Relaxed structures from a DFT study of these cases:
- the reaction NH2* + CF3COOH → O2CCF3* + NH3 on amorphous Si3N4 with 4.3 NH2 and 4.3 NH per nm²
- the reaction CF3COOH → O2CCF3* + H* (opening one of the surface's Si-N bonds) on amorphous Si3N4 with 4.3 NH2 and 4.3 NH per nm²
- the reaction CF3COOH → C2O2F3* + H* on amorphous Si3N4 with 4.3 NH2 and 4.3 NH per nm²
- CF3COOH adsorbed on amorphous Si3N4 with 4.3 NH2 and 4.3 NH per nm²

They can include metastable forms and reference structures, such as a clean host or a free molecule. Learned potentials proposed many of the starting structures, and made any amorphous part.

A slab (C2F3H29N46O2Si31), relaxed in r2SCAN+rVV10 with the first 39 atoms held:
113
Lattice="10.7284 0 0 0.5929 10.8538 0 0 0 27.5" pbc="T T F"
H 2.188 4.547 6
H 5.754 2.33 6.18
H 10.494 4.26 6.169
H 3.997 7.335 6.398
H 6.981 8.052 6.418
H 3.483 2.948 6.589
H 6.258 10.457 6.727
H 5.228 4.858 6.786
Si 1.007 4.578 6.898
H 1.956 8.568 7.009
H 10.335 1.802 7.178
N 3.734 6.919 7.282
Si 5.192 1.868 7.478
N 3.711 2.662 7.536
N 8.811 6.255 7.483
H 2.967 10.382 7.474
N 5.474 0.144 7.553
H 8.732 0.884 7.606
H 11.187 8.916 7.608
N 0.959 6.191 7.706
Si 7.428 7.49 7.714
N 8.138 0.096 7.828
Si 4.791 5.75 7.882
Si 2.231 7.385 7.867
N 10.335 8.554 8.019
N 1.193 3.546 8.276
Si 10.277 6.88 8.401
N 3.258 10.443 8.433
Si 10.619 2.415 8.501
N 6.178 6.616 8.522
Si 6.696 0.455 8.708
N 6.376 2.136 8.84
Si 2.89 3.427 8.774
Si 9.291 9.658 8.783
Si 8.696 4.95 8.914
N 7.897 8.588 8.904
N 9.094 3.269 8.985
N 3.942 4.813 9.137
N 2.371 7.853 9.543
Si 2.258 0.791 9.621
N 0.537 1.136 9.558
Si 3.491 9.256 9.623
Si 7.496 3.029 9.844
N 9.798 5.97 9.788
N 7.276 4.742 9.892
N 3.075 2.255 9.997
N 4.983 8.629 9.994
Si 6.642 8.917 10.039
Si 6.425 6.2 10.218
N 7.098 10.531 10.338
N 9.641 10.528 10.317
Si 3.925 5.087 10.825
N 3.406 10.541 10.82
Si 10.511 0.298 10.899
Si 1.98 7.042 11.09
N 7.021 7.596 11.111
N 5.009 6.282 11.24
N 2.296 5.331 11.269
Si 10.024 5.735 11.447
N 7.791 2.458 11.462
Si 8.413 10.35 11.509
Si 3.656 2.455 11.623
N 4.648 3.788 11.589
Si 4.729 7.943 11.612
N 0.939 9.699 11.622
N 10.52 4.113 11.813
N 0.395 7.043 11.76
N 3.038 7.985 12.122
N 4.742 1.273 12.236
N 10.491 1.366 12.275
Si 9.432 2.777 12.295
Si 10.612 8.558 12.343
Si 4.39 10.715 12.272
Si 1.448 4.262 12.406
N 8.956 8.861 12.354
H 5.098 3.999 12.479
N 8.722 6.027 12.511
Si 6.453 1.783 12.553
N 2.236 2.715 12.589
Si 7.9 7.509 12.574
N 5.251 9.28 12.594
Si 2.201 9.389 12.737
N 7.37 0.383 12.898
Si 1.273 1.428 13.256
H 8.595 5.344 13.251
N 2.932 10.836 13.312
H 5.762 9.101 13.457
H 7.799 10.66 13.712
N 6.191 2.907 13.813
N 9.022 3.187 13.926
N 0.917 8.712 13.872
N 1.476 4.971 13.98
N 7.021 7.653 14.035
H 6.981 3.408 14.197
H 0.769 5.666 14.18
H 6.428 6.884 14.318
H 9.867 3.466 14.418
H 1.127 7.864 14.391
H 8.653 2.405 14.461
H 5.494 2.68 14.507
H 0.517 9.426 14.558
H 1.478 4.289 14.728
N 0.822 1.877 14.846
H 7.586 7.973 14.826
H 0.076 1.305 15.242
H 1.602 1.85 15.493
O 10.429 10.497 15.478
O 9.087 8.708 15.705
C 9.374 9.905 15.812
F 7.078 10.603 15.83
F 7.943 1.267 16.35
C 8.272 10.803 16.448
F 8.099 10.523 17.743

A slab (H28N46Si31), relaxed in r2SCAN+rVV10 with the first 39 atoms held:
105
Lattice="10.7284 0 0 0.5929 10.8538 0 0 0 27.5" pbc="T T F"
H 2.188 4.547 6
H 5.754 2.33 6.18
H 10.494 4.26 6.169
H 3.997 7.335 6.398
H 6.981 8.052 6.418
H 3.483 2.948 6.589
H 6.258 10.457 6.727
H 5.228 4.858 6.786
Si 1.007 4.578 6.898
H 1.956 8.568 7.009
H 10.335 1.802 7.178
N 3.734 6.919 7.282
Si 5.192 1.868 7.478
N 3.711 2.662 7.536
N 8.811 6.255 7.483
H 2.967 10.382 7.474
N 5.474 0.144 7.553
H 8.732 0.884 7.606
H 11.187 8.916 7.608
N 0.959 6.191 7.706
Si 7.428 7.49 7.714
N 8.138 0.096 7.828
Si 4.791 5.75 7.882
Si 2.231 7.385 7.867
N 10.335 8.554 8.019
N 1.193 3.546 8.276
Si 10.277 6.88 8.401
N 3.258 10.443 8.433
Si 10.619 2.415 8.501
N 6.178 6.616 8.522
Si 6.696 0.455 8.708
N 6.376 2.136 8.84
Si 2.89 3.427 8.774
Si 9.291 9.658 8.783
Si 8.696 4.95 8.914
N 7.897 8.588 8.904
N 9.094 3.269 8.985
N 3.942 4.813 9.137
N 2.371 7.853 9.543
Si 2.26 0.795 9.616
N 0.538 1.137 9.562
Si 3.485 9.261 9.629
Si 7.496 3.029 9.838
N 9.804 5.959 9.787
N 7.274 4.74 9.891
N 3.076 2.261 9.996
N 4.979 8.626 10
Si 6.638 8.916 10.04
Si 6.424 6.199 10.215
N 7.101 10.53 10.344
N 9.643 10.518 10.316
Si 3.916 5.099 10.822
N 3.425 10.559 10.807
Si 10.523 0.267 10.898
Si 1.961 7.07 11.101
N 7.039 7.588 11.096
N 5.013 6.284 11.249
N 2.29 5.348 11.266
Si 10.04 5.742 11.45
N 7.787 2.46 11.458
Si 8.422 10.338 11.511
Si 3.652 2.447 11.621
N 4.63 3.793 11.596
Si 4.698 7.944 11.615
N 0.963 9.683 11.613
N 10.532 4.113 11.833
N 11.107 7.057 11.76
N 3.032 7.994 12.142
N 4.74 1.269 12.238
N 10.478 1.355 12.269
Si 9.434 2.775 12.275
Si 4.377 10.705 12.261
Si 1.47 4.262 12.398
Si 10.635 8.577 12.424
N 8.956 8.864 12.378
Si 6.447 1.775 12.542
H 5.077 4.03 12.475
N 8.727 6.021 12.512
Si 7.919 7.506 12.541
N 2.223 2.693 12.581
N 5.263 9.277 12.585
Si 2.144 9.367 12.839
N 7.384 0.391 12.898
Si 1.268 1.396 13.225
H 8.586 5.32 13.231
N 2.944 10.831 13.316
H 5.759 9.118 13.455
H 7.849 10.673 13.721
N 6.191 2.849 13.847
N 9.001 3.204 13.907
N 0.858 8.814 13.877
N 1.623 4.978 13.956
N 7.031 7.631 14.033
H 1.309 5.931 14.066
H 6.892 3.486 14.188
H 6.389 6.877 14.247
H 8.55 2.452 14.417
H 5.34 2.815 14.382
H 9.846 3.434 14.422
H 0.964 8.147 14.627
N 0.779 1.82 14.833
H 1.371 4.409 14.751
H 7.617 7.791 14.842
H 10.716 1.277 15.159
H 1.528 1.697 15.503

A slab (C2F3H29N46O2Si31), relaxed in r2SCAN+rVV10 with the first 39 atoms held:
113
Lattice="10.7284 0 0 0.5929 10.8538 0 0 0 27.5" pbc="T T F"
H 2.188 4.547 6
H 5.754 2.33 6.18
H 10.494 4.26 6.169
H 3.997 7.335 6.398
H 6.981 8.052 6.418
H 3.483 2.948 6.589
H 6.258 10.457 6.727
H 5.228 4.858 6.786
Si 1.007 4.578 6.898
H 1.956 8.568 7.009
H 10.335 1.802 7.178
N 3.734 6.919 7.282
Si 5.192 1.868 7.478
N 3.711 2.662 7.536
N 8.811 6.255 7.483
H 2.967 10.382 7.474
N 5.474 0.144 7.553
H 8.732 0.884 7.606
H 11.187 8.916 7.608
N 0.959 6.191 7.706
Si 7.428 7.49 7.714
N 8.138 0.096 7.828
Si 4.791 5.75 7.882
Si 2.231 7.385 7.867
N 10.335 8.554 8.019
N 1.193 3.546 8.276
Si 10.277 6.88 8.401
N 3.258 10.443 8.433
Si 10.619 2.415 8.501
N 6.178 6.616 8.522
Si 6.696 0.455 8.708
N 6.376 2.136 8.84
Si 2.89 3.427 8.774
Si 9.291 9.658 8.783
Si 8.696 4.95 8.914
N 7.897 8.588 8.904
N 9.094 3.269 8.985
N 3.942 4.813 9.137
N 2.371 7.853 9.543
Si 2.225 0.8 9.608
N 0.514 1.119 9.6
Si 3.457 9.267 9.637
Si 7.497 3.034 9.839
N 9.797 5.98 9.789
N 7.272 4.749 9.889
N 3.056 2.264 10.001
N 4.972 8.685 9.97
Si 6.622 8.939 9.994
Si 6.383 6.19 10.206
N 7.141 10.538 10.32
N 9.749 10.414 10.354
Si 3.893 5.097 10.817
N 3.309 10.553 10.819
Si 10.575 0.212 11.037
Si 2.001 7.106 11.127
N 6.871 7.639 11.134
N 4.969 6.286 11.196
N 2.286 5.375 11.284
Si 10.042 5.754 11.446
N 7.802 2.464 11.452
Si 8.439 10.29 11.476
Si 3.649 2.471 11.618
N 4.641 3.806 11.589
Si 4.806 7.959 11.605
N 10.535 4.134 11.812
N 0.408 7.063 11.783
N 3.094 8.05 12.099
N 4.755 1.265 12.151
N 8.856 8.788 12.233
N 0.88 9.678 12.16
Si 4.346 10.742 12.232
N 10.506 1.4 12.295
Si 9.448 2.802 12.266
Si 1.458 4.308 12.424
Si 6.456 1.746 12.508
H 5.054 4.062 12.479
N 8.705 6.027 12.479
Si 7.818 7.461 12.548
Si 10.482 8.462 12.489
N 2.246 2.762 12.616
N 5.223 9.316 12.66
N 7.293 0.285 12.845
H 6.178 9.596 12.871
H 8.516 5.277 13.14
Si 2.336 9.337 13.067
N 2.403 0.09 13.311
Si 1.296 1.455 13.262
H 7.691 0.05 13.745
N 6.22 2.769 13.848
N 9.005 3.261 13.883
N 1.488 5.03 13.988
N 6.92 7.375 13.993
H 6.855 3.499 14.125
H 0.917 5.847 14.163
O 10.434 8.003 14.157
H 6.196 8.024 14.254
H 8.534 2.55 14.431
H 5.374 2.717 14.39
H 9.843 3.518 14.399
N 2.228 8.762 14.682
H 1.423 4.385 14.764
H 7.35 6.945 14.797
N 0.773 1.831 14.861
H 2.341 7.773 14.858
O 9.975 10.038 15.031
C 10.261 8.868 15.121
H 10.698 1.291 15.163
H 2.761 9.313 15.338
H 1.497 1.736 15.562
F 0.39 7.107 16.527
C 10.329 8.188 16.505
F 9.083 7.782 16.84
F 10.75 9.036 17.439

A slab (H28N46Si31), relaxed in r2SCAN+rVV10 with the first 39 atoms held:
105
Lattice="10.7284 0 0 0.5929 10.8538 0 0 0 27.5" pbc="T T F"
H 2.188 4.547 6
H 5.754 2.33 6.18
H 10.494 4.261 6.169
H 3.997 7.335 6.398
H 6.981 8.052 6.417
H 3.483 2.948 6.589
H 6.258 10.457 6.727
H 5.228 4.859 6.786
Si 1.007 4.577 6.898
H 1.956 8.568 7.009
H 10.335 1.802 7.178
N 3.734 6.919 7.282
Si 5.192 1.868 7.478
N 3.711 2.662 7.536
N 8.811 6.255 7.483
H 2.967 10.382 7.474
N 5.474 0.144 7.553
H 8.732 0.884 7.605
H 11.187 8.916 7.608
N 0.959 6.191 7.706
Si 7.428 7.49 7.714
N 8.138 0.096 7.828
Si 4.791 5.75 7.882
Si 2.231 7.385 7.867
N 10.335 8.554 8.019
N 1.193 3.546 8.275
Si 10.277 6.88 8.401
N 3.258 10.443 8.433
Si 10.619 2.415 8.501
N 6.178 6.616 8.522
Si 6.697 0.455 8.707
N 6.376 2.136 8.839
Si 2.889 3.427 8.774
Si 9.291 9.658 8.783
Si 8.696 4.95 8.914
N 7.897 8.588 8.904
N 9.094 3.269 8.985
N 3.942 4.813 9.137
N 2.371 7.853 9.543
Si 2.262 0.795 9.617
N 0.54 1.135 9.558
Si 3.485 9.261 9.63
Si 7.498 3.028 9.838
N 9.795 5.971 9.783
N 7.276 4.74 9.895
N 3.077 2.261 9.999
N 4.979 8.625 9.997
Si 6.638 8.918 10.039
Si 6.423 6.198 10.215
N 7.103 10.531 10.345
N 9.648 10.518 10.317
Si 3.919 5.091 10.826
N 3.428 10.559 10.809
Si 10.529 0.27 10.902
Si 1.965 7.061 11.103
N 7.033 7.59 11.098
N 5.012 6.28 11.247
N 2.295 5.337 11.283
Si 10.031 5.747 11.437
N 7.792 2.458 11.459
Si 8.427 10.337 11.51
Si 3.646 2.446 11.629
N 4.63 3.788 11.604
Si 4.704 7.941 11.612
N 0.964 9.68 11.617
N 10.513 4.111 11.775
N 11.11 7.048 11.761
N 3.037 7.985 12.142
N 4.74 1.269 12.248
N 10.492 1.361 12.267
Si 9.447 2.767 12.263
Si 4.381 10.703 12.265
Si 1.428 4.236 12.373
Si 10.638 8.572 12.425
N 8.96 8.86 12.375
Si 6.455 1.773 12.541
H 5.1 4.006 12.477
N 8.73 6.027 12.512
Si 7.917 7.51 12.541
N 2.209 2.693 12.582
N 5.267 9.274 12.583
Si 2.147 9.357 12.838
N 7.388 0.387 12.899
H 8.543 5.31 13.201
Si 1.282 1.376 13.267
N 2.952 10.812 13.322
H 5.761 9.114 13.454
H 7.87 10.676 13.728
N 6.219 2.888 13.82
N 9.086 3.237 13.904
N 0.866 8.795 13.877
N 1.3 4.843 13.993
N 7.032 7.627 14.034
H 1.122 5.835 14.084
H 7.01 3.396 14.19
H 6.397 6.866 14.245
H 9.863 3.758 14.306
H 8.805 2.489 14.526
H 5.484 2.716 14.487
H 2.039 4.562 14.623
H 0.975 8.112 14.613
H 7.621 7.783 14.842
N 0.937 1.61 14.927
H 0.142 2.142 15.234
H 1.065 0.786 15.493

A slab (C2F3H26N45O2Si31), relaxed in r2SCAN+rVV10 with the first 39 atoms held:
109
Lattice="10.7284 0 0 0.5929 10.8538 0 0 0 27.5" pbc="T T F"
H 2.188 4.547 6
H 5.754 2.33 6.18
H 10.494 4.261 6.169
H 3.997 7.335 6.398
H 6.981 8.052 6.417
H 3.483 2.948 6.589
H 6.258 10.457 6.727
H 5.228 4.859 6.786
Si 1.007 4.577 6.898
H 1.956 8.568 7.009
H 10.335 1.802 7.178
N 3.734 6.919 7.282
Si 5.192 1.868 7.478
N 3.711 2.662 7.536
N 8.811 6.255 7.483
H 2.967 10.382 7.474
N 5.474 0.144 7.553
H 8.732 0.884 7.605
H 11.187 8.916 7.608
N 0.959 6.191 7.706
Si 7.428 7.49 7.714
N 8.138 0.096 7.828
Si 4.791 5.75 7.882
Si 2.231 7.385 7.867
N 10.335 8.554 8.019
N 1.193 3.546 8.275
Si 10.277 6.88 8.401
N 3.258 10.443 8.433
Si 10.619 2.415 8.501
N 6.178 6.616 8.522
Si 6.697 0.455 8.707
N 6.376 2.136 8.839
Si 2.889 3.427 8.774
Si 9.291 9.658 8.783
Si 8.696 4.95 8.914
N 7.897 8.588 8.904
N 9.094 3.269 8.985
N 3.942 4.813 9.137
N 2.371 7.853 9.543
Si 2.265 0.795 9.615
N 0.541 1.137 9.562
Si 3.485 9.26 9.63
Si 7.498 3.028 9.842
N 9.798 5.967 9.784
N 7.275 4.74 9.893
N 3.084 2.259 9.993
N 4.979 8.629 10.001
Si 6.639 8.917 10.04
Si 6.424 6.2 10.217
N 7.102 10.531 10.345
N 9.643 10.521 10.316
Si 3.921 5.096 10.824
N 3.427 10.56 10.809
Si 10.527 0.259 10.892
Si 1.962 7.064 11.104
N 7.035 7.59 11.1
N 5.011 6.285 11.247
N 2.295 5.34 11.276
Si 10.027 5.746 11.442
N 7.795 2.462 11.465
Si 8.422 10.336 11.513
Si 3.668 2.449 11.614
N 4.641 3.795 11.6
Si 4.703 7.945 11.617
N 0.963 9.673 11.605
N 10.514 4.114 11.802
N 11.106 7.047 11.762
N 3.034 7.99 12.143
N 4.747 1.269 12.237
N 10.496 1.351 12.271
Si 9.438 2.771 12.286
Si 4.385 10.708 12.263
Si 1.434 4.248 12.375
Si 10.634 8.571 12.426
N 8.957 8.86 12.374
H 5.108 4.007 12.478
N 8.718 6.02 12.509
Si 7.915 7.509 12.548
Si 6.458 1.778 12.558
N 2.22 2.701 12.555
N 5.259 9.278 12.591
Si 2.14 9.358 12.837
N 7.392 0.389 12.9
Si 1.298 1.382 13.166
H 8.563 5.321 13.225
N 2.935 10.831 13.31
H 5.747 9.112 13.465
H 7.902 10.692 13.742
N 6.197 2.88 13.837
N 9.07 3.201 13.926
N 0.858 8.811 13.871
N 1.352 4.836 14.003
N 7.039 7.63 14.04
H 1.028 5.788 14.109
H 6.986 3.365 14.241
H 6.463 6.84 14.304
H 9.873 3.654 14.356
H 8.813 2.423 14.523
H 5.439 2.705 14.48
H 2.196 4.709 14.548
H 0.95 8.179 14.651
O 0.809 1.732 14.757
H 7.606 7.892 14.836
O 2.811 2.372 15.613
C 1.63 2.17 15.69
F 10.469 3.124 16.798
C 0.85 2.394 17.007
F 0.472 1.214 17.523
F 1.599 3.025 17.905

A slab (H28N46Si31), relaxed in r2SCAN+rVV10 with the first 39 atoms held:
105
Lattice="10.7284 0 0 0.5929 10.8538 0 0 0 27.5" pbc="T T F"
H 2.188 4.547 6
H 5.754 2.33 6.18
H 10.494 4.26 6.169
H 3.997 7.335 6.398
H 6.981 8.052 6.418
H 3.483 2.948 6.589
H 6.258 10.457 6.727
H 5.228 4.858 6.786
Si 1.007 4.578 6.898
H 1.956 8.568 7.009
H 10.335 1.802 7.178
N 3.734 6.919 7.282
Si 5.192 1.868 7.478
N 3.711 2.662 7.536
N 8.811 6.255 7.483
H 2.967 10.382 7.474
N 5.474 0.144 7.553
H 8.732 0.884 7.606
H 11.187 8.916 7.608
N 0.959 6.191 7.706
Si 7.428 7.49 7.714
N 8.138 0.096 7.828
Si 4.791 5.75 7.882
Si 2.231 7.385 7.867
N 10.335 8.554 8.019
N 1.193 3.546 8.276
Si 10.277 6.88 8.401
N 3.258 10.443 8.433
Si 10.619 2.415 8.501
N 6.178 6.616 8.522
Si 6.696 0.455 8.708
N 6.376 2.136 8.84
Si 2.89 3.427 8.774
Si 9.291 9.658 8.783
Si 8.696 4.95 8.914
N 7.897 8.588 8.904
N 9.094 3.269 8.985
N 3.942 4.813 9.137
N 2.371 7.853 9.543
Si 2.262 0.795 9.617
N 0.54 1.137 9.561
Si 3.485 9.262 9.629
Si 7.499 3.027 9.84
N 9.796 5.968 9.783
N 7.276 4.74 9.897
N 3.079 2.261 9.997
N 4.979 8.625 9.997
Si 6.638 8.918 10.039
Si 6.423 6.199 10.214
N 7.103 10.531 10.344
N 9.648 10.523 10.317
Si 3.922 5.091 10.825
N 3.428 10.559 10.808
Si 10.532 0.269 10.905
Si 1.964 7.063 11.103
N 7.033 7.589 11.098
N 5.012 6.282 11.248
N 2.298 5.338 11.284
Si 10.03 5.746 11.439
N 7.795 2.452 11.459
Si 8.427 10.339 11.509
Si 3.656 2.448 11.623
N 4.643 3.788 11.595
Si 4.702 7.944 11.612
N 0.962 9.673 11.608
N 10.511 4.111 11.788
N 11.109 7.046 11.76
N 3.035 7.986 12.143
N 4.74 1.268 12.246
N 10.505 1.355 12.277
Si 9.449 2.757 12.273
Si 4.375 10.704 12.267
Si 1.428 4.238 12.369
Si 10.635 8.571 12.421
N 8.957 8.859 12.372
Si 6.455 1.771 12.544
H 5.11 4.004 12.472
N 8.737 6.032 12.522
Si 7.914 7.511 12.542
N 2.224 2.708 12.578
N 5.264 9.276 12.584
Si 2.141 9.358 12.834
N 7.39 0.386 12.901
H 8.511 5.3 13.183
Si 1.306 1.398 13.276
N 2.941 10.812 13.317
H 5.756 9.117 13.456
H 7.865 10.669 13.725
N 6.211 2.887 13.822
N 9.065 3.214 13.911
N 0.858 8.802 13.875
N 1.299 4.837 14
N 7.019 7.624 14.03
H 0.985 5.798 14.074
H 7.019 3.354 14.213
H 6.36 6.876 14.214
H 9.841 3.74 14.305
H 8.869 2.43 14.523
H 5.483 2.691 14.491
H 2.141 4.726 14.552
H 0.97 8.122 14.612
H 7.605 7.736 14.848
N 1.023 1.733 14.926
H 0.66 2.626 15.215
H 0.7 0.978 15.511

A slab (C2F3H26N45O2Si31), relaxed in r2SCAN+rVV10 with the first 39 atoms held:
109
Lattice="10.7284 0 0 0.5929 10.8538 0 0 0 27.5" pbc="T T F"
H 2.188 4.547 6
H 5.754 2.33 6.18
H 10.494 4.26 6.169
H 3.997 7.335 6.398
H 6.981 8.052 6.418
H 3.483 2.948 6.589
H 6.258 10.457 6.727
H 5.228 4.858 6.786
Si 1.007 4.578 6.898
H 1.956 8.568 7.009
H 10.335 1.802 7.178
N 3.734 6.919 7.282
Si 5.192 1.868 7.478
N 3.711 2.662 7.536
N 8.811 6.255 7.483
H 2.967 10.382 7.474
N 5.474 0.144 7.553
H 8.732 0.884 7.606
H 11.187 8.916 7.608
N 0.959 6.191 7.706
Si 7.428 7.49 7.714
N 8.138 0.096 7.828
Si 4.791 5.75 7.882
Si 2.231 7.385 7.867
N 10.335 8.554 8.019
N 1.193 3.546 8.276
Si 10.277 6.88 8.401
N 3.258 10.443 8.433
Si 10.619 2.415 8.501
N 6.178 6.616 8.522
Si 6.696 0.455 8.708
N 6.376 2.136 8.84
Si 2.89 3.427 8.774
Si 9.291 9.658 8.783
Si 8.696 4.95 8.914
N 7.897 8.588 8.904
N 9.094 3.269 8.985
N 3.942 4.813 9.137
N 2.371 7.853 9.543
Si 2.264 0.795 9.614
N 0.541 1.134 9.556
Si 3.485 9.261 9.63
Si 7.499 3.028 9.84
N 9.797 5.966 9.783
N 7.275 4.741 9.894
N 3.079 2.261 9.997
N 4.98 8.629 10
Si 6.639 8.918 10.04
Si 6.424 6.2 10.216
N 7.102 10.531 10.345
N 9.644 10.518 10.314
Si 3.921 5.095 10.825
N 3.428 10.561 10.809
Si 10.527 0.259 10.887
Si 1.963 7.065 11.104
N 7.031 7.592 11.102
N 5.011 6.285 11.246
N 2.296 5.339 11.28
Si 10.028 5.748 11.441
N 7.797 2.459 11.46
Si 8.424 10.337 11.512
Si 3.664 2.449 11.619
N 4.636 3.794 11.603
Si 4.705 7.945 11.616
N 0.965 9.675 11.606
N 10.514 4.117 11.804
N 11.107 7.05 11.757
N 3.036 7.991 12.143
N 4.746 1.272 12.245
N 10.496 1.353 12.257
Si 9.439 2.77 12.284
Si 4.383 10.709 12.264
Si 1.431 4.248 12.378
Si 10.636 8.573 12.423
N 8.959 8.861 12.372
H 5.114 4.003 12.476
N 8.725 6.026 12.514
Si 7.916 7.511 12.549
Si 6.462 1.778 12.551
N 2.218 2.7 12.57
N 5.257 9.279 12.593
Si 2.141 9.359 12.839
N 7.39 0.388 12.898
Si 1.287 1.381 13.177
H 8.554 5.318 13.218
N 2.934 10.835 13.313
H 5.761 9.119 13.459
H 7.906 10.694 13.743
N 6.223 2.905 13.816
N 9.069 3.205 13.922
N 0.859 8.808 13.87
N 1.344 4.828 14.008
N 7.035 7.638 14.038
H 0.935 5.746 14.13
H 7.037 3.379 14.188
H 6.425 6.867 14.281
H 9.866 3.667 14.354
H 8.826 2.43 14.528
H 5.514 2.71 14.506
H 2.212 4.792 14.528
H 0.954 8.164 14.641
O 0.724 1.699 14.723
H 7.61 7.854 14.843
F 3.373 2.365 15.275
C 1.054 2.187 15.897
C 2.546 2.034 16.29
F 2.801 0.761 16.622
O 0.275 2.653 16.676
F 2.848 2.809 17.325

A slab (C2F3H26N45O2Si31), relaxed in r2SCAN+rVV10 with the first 39 atoms held:
109
Lattice="10.7284 0 0 0.5929 10.8538 0 0 0 27.5" pbc="T T F"
H 2.188 4.547 6
H 5.754 2.33 6.18
H 10.494 4.26 6.169
H 3.997 7.335 6.398
H 6.981 8.052 6.418
H 3.483 2.948 6.589
H 6.258 10.457 6.727
H 5.228 4.858 6.786
Si 1.007 4.578 6.898
H 1.956 8.568 7.009
H 10.335 1.802 7.178
N 3.734 6.919 7.282
Si 5.192 1.868 7.478
N 3.711 2.662 7.536
N 8.811 6.255 7.483
H 2.967 10.382 7.474
N 5.474 0.144 7.553
H 8.732 0.884 7.606
H 11.187 8.916 7.608
N 0.959 6.191 7.706
Si 7.428 7.49 7.714
N 8.138 0.096 7.828
Si 4.791 5.75 7.882
Si 2.231 7.385 7.867
N 10.335 8.554 8.019
N 1.193 3.546 8.276
Si 10.277 6.88 8.401
N 3.258 10.443 8.433
Si 10.619 2.415 8.501
N 6.178 6.616 8.522
Si 6.696 0.455 8.708
N 6.376 2.136 8.84
Si 2.89 3.427 8.774
Si 9.291 9.658 8.783
Si 8.696 4.95 8.914
N 7.897 8.588 8.904
N 9.094 3.269 8.985
N 3.942 4.813 9.137
N 2.371 7.853 9.543
Si 2.265 0.795 9.614
N 0.542 1.137 9.561
Si 3.484 9.261 9.63
Si 7.498 3.028 9.843
N 9.797 5.967 9.785
N 7.275 4.741 9.894
N 3.084 2.26 9.994
N 4.979 8.628 9.999
Si 6.638 8.918 10.039
Si 6.423 6.2 10.216
N 7.103 10.531 10.345
N 9.644 10.521 10.315
Si 3.921 5.095 10.824
N 3.427 10.561 10.809
Si 10.528 0.258 10.89
Si 1.963 7.064 11.103
N 7.031 7.592 11.102
N 5.011 6.285 11.246
N 2.296 5.339 11.276
Si 10.027 5.747 11.443
N 7.796 2.46 11.465
Si 8.424 10.336 11.512
Si 3.669 2.449 11.615
N 4.641 3.795 11.6
Si 4.704 7.945 11.614
N 0.965 9.672 11.604
N 10.513 4.114 11.802
N 11.108 7.046 11.762
N 3.036 7.99 12.142
N 4.748 1.27 12.238
N 10.497 1.35 12.268
Si 9.439 2.769 12.285
Si 4.385 10.708 12.262
Si 1.433 4.248 12.375
Si 10.636 8.571 12.424
N 8.959 8.859 12.369
H 5.11 4.007 12.477
N 8.723 6.026 12.515
Si 7.914 7.511 12.547
Si 6.459 1.776 12.558
N 2.22 2.701 12.557
N 5.256 9.278 12.592
Si 2.142 9.358 12.836
N 7.392 0.386 12.9
Si 1.297 1.381 13.165
H 8.551 5.318 13.22
N 2.935 10.832 13.309
H 5.776 9.126 13.449
H 7.904 10.689 13.742
N 6.202 2.881 13.836
N 9.076 3.193 13.926
N 0.86 8.81 13.869
N 1.352 4.835 14.002
N 7.031 7.648 14.035
H 1.029 5.788 14.11
H 6.993 3.364 14.238
H 6.374 6.909 14.258
H 9.876 3.651 14.356
H 8.822 2.414 14.523
H 5.447 2.705 14.483
H 2.195 4.705 14.548
H 0.952 8.177 14.65
O 0.802 1.725 14.755
H 7.609 7.818 14.847
O 2.796 2.357 15.632
C 1.616 2.149 15.7
F 10.492 3.162 16.807
C 0.822 2.357 17.011
F 0.359 1.182 17.465
F 1.583 2.902 17.953
